Relaxed point defects in ThCuBe (P63/mmc)

Each is one defect in a periodic cell, named by the atoms that it adds and removes. Nearby atoms may have rearranged, and its site needn't be the most stable one. Unless it was free, the lattice is the bulk crystal's, which may come from another functional.

One interstitial N atom (Be6Cu6NTh6, net moment 3 μB), relaxed in r2SCAN with the lattice free:
19
Lattice="0.0003 -0.0008 7.818 6.1951 3.5768 0.0002 -6.1951 3.5768 0.0006" pbc="T T T"
Th -2.044 3.512 0.059
Th 1.998 3.512 0.059
Th 6.173 3.588 0.058
Be -4.123 4.712 1.878
Be 4.078 4.712 1.878
Be -0.023 4.764 1.878
Cu -0.023 2.345 1.991
Cu -2.088 5.922 2.01
Cu 2.042 5.922 2.01
Th -0.023 0.023 3.938
Th -2.033 3.506 3.938
Th 1.988 3.506 3.938
N -0.022 2.345 4.118
Be -0.022 2.345 5.781
Be -2.087 5.921 5.864
Be 2.043 5.921 5.864
Cu -4.087 4.691 6.018
Cu 4.042 4.691 6.017
Cu -0.022 4.805 6.017
